Relaxed surfaces of Se7Ta16In (P4mm)

Miller indices refer to the conventional cell with roughly a = 6.8 Å, c = 9.9 Å. A slab's termination, or an adsorbate's site, needn't be the most stable one. Unless it was free, the lattice is the bulk crystal's, which may come from another functional.

A (001) slab (2 In, 14 Se and 32 Ta atoms), relaxed in r2SCAN+rVV10 with the first 24 atoms held:
48
Lattice="6.7329 0 0 0 6.7329 0 0 0 32.3868" pbc="T T F"
Ta 0 0 11.836
Ta 3.366 0 11.817
Ta 0 3.366 11.817
Ta 3.366 3.366 11.862
Ta 1.697 1.697 13.455
Ta 5.036 1.697 13.455
Ta 1.697 5.036 13.455
Ta 5.036 5.036 13.455
Se 3.366 0 14.635
Se 0 3.366 14.635
Se 3.366 3.366 14.688
In 0 0 15.087
Se 1.697 1.697 17.3
Se 5.036 1.697 17.3
Se 1.697 5.036 17.3
Se 5.036 5.036 17.3
Ta 0 0 18.405
Ta 3.366 0 18.49
Ta 0 3.366 18.49
Ta 3.366 3.366 18.577
Ta 1.677 1.677 20.138
Ta 5.056 1.677 20.138
Ta 1.677 5.056 20.138
Ta 5.056 5.056 20.138
Se 1.687 1.687 7.446
Se 5.046 1.687 7.446
Se 1.687 5.046 7.446
Se 5.046 5.046 7.446
Ta 0 0 8.691
Ta 3.366 0 8.68
Ta 0 3.366 8.68
Ta 3.366 3.366 8.674
Ta 1.683 1.683 10.291
Ta 5.049 1.683 10.291
Ta 1.683 5.049 10.291
Ta 5.049 5.049 10.291
Ta 0 0 21.685
Ta 3.366 0 21.663
Ta 0 3.366 21.663
Ta 3.366 3.366 21.719
Ta 1.69 1.69 23.297
Ta 5.043 1.69 23.297
Ta 1.69 5.043 23.297
Ta 5.043 5.043 23.297
Se 3.366 0 24.471
Se 0 3.366 24.471
Se 3.366 3.366 24.57
In 0 0 24.924

A (001) slab (4 In, 28 Se and 64 Ta atoms), relaxed in r2SCAN+rVV10 with the first 56 atoms held:
96
Lattice="6.7329 0 0 0 13.4658 0 0 0 34.5997" pbc="T T F"
Ta 1.677 1.677 12.501
Ta 5.056 1.677 12.501
Ta 1.677 5.056 12.501
Ta 5.056 5.056 12.501
Ta 1.677 8.41 12.501
Ta 5.056 8.41 12.501
Ta 1.677 11.789 12.501
Ta 5.056 11.789 12.501
Ta 0 0 14.049
Ta 3.366 0 14.03
Ta 0 3.366 14.03
Ta 0 6.733 14.049
Ta 3.366 6.733 14.03
Ta 0 10.099 14.03
Ta 3.366 3.366 14.074
Ta 3.366 10.099 14.074
Ta 1.697 1.697 15.668
Ta 5.036 1.697 15.668
Ta 1.697 5.036 15.668
Ta 5.036 5.036 15.668
Ta 1.697 8.429 15.668
Ta 5.036 8.429 15.668
Ta 1.697 11.769 15.668
Ta 5.036 11.769 15.668
Se 3.366 0 16.848
Se 0 3.366 16.848
Se 3.366 6.733 16.848
Se 0 10.099 16.848
Se 3.366 3.366 16.901
Se 3.366 10.099 16.901
In 0 0 17.3
In 0 6.733 17.3
Se 1.697 1.697 19.513
Se 5.036 1.697 19.513
Se 1.697 5.036 19.513
Se 5.036 5.036 19.513
Se 1.697 8.43 19.513
Se 5.036 8.43 19.513
Se 1.697 11.769 19.513
Se 5.036 11.769 19.513
Ta 0 0 20.618
Ta 0 6.733 20.618
Ta 3.366 0 20.703
Ta 0 3.366 20.703
Ta 3.366 6.733 20.703
Ta 0 10.099 20.703
Ta 3.366 3.366 20.79
Ta 3.366 10.099 20.79
Ta 1.677 1.677 22.351
Ta 5.056 1.677 22.351
Ta 1.677 5.056 22.351
Ta 5.056 5.056 22.351
Ta 1.677 8.41 22.351
Ta 5.056 8.41 22.351
Ta 1.677 11.789 22.351
Ta 5.056 11.789 22.351
In 0 0 7.706
Se 1.693 1.699 9.651
Se 5.04 1.699 9.651
Se 1.685 5.052 9.651
Se 5.048 5.052 9.651
Se 1.685 8.414 9.651
Se 5.048 8.414 9.651
Se 1.693 11.766 9.651
Se 5.04 11.766 9.651
Ta 0 0 10.899
Ta 3.366 0 10.893
Ta 0 3.368 10.885
Ta 3.366 3.392 10.914
Ta 0 6.733 10.882
Ta 3.366 6.733 10.885
Ta 0 10.098 10.885
Ta 3.366 10.074 10.914
Ta 0 0 23.904
Ta 3.366 0 23.869
Ta 0 3.358 23.876
Ta 3.366 3.362 23.919
Ta 0 6.733 23.904
Ta 3.366 6.733 23.884
Ta 0 10.108 23.876
Ta 3.366 10.104 23.919
Ta 1.655 1.621 25.468
Ta 5.078 1.621 25.468
Ta 1.688 5.008 25.517
Ta 5.045 5.008 25.517
Ta 1.688 8.458 25.517
Ta 5.045 8.458 25.517
Ta 1.655 11.845 25.468
Ta 5.078 11.845 25.468
Se 3.366 0 26.701
Se 0 3.241 26.694
Se 3.366 3.315 26.749
Se 3.366 6.733 26.678
Se 0 10.224 26.694
Se 3.366 10.151 26.749
In 0 6.733 27.106
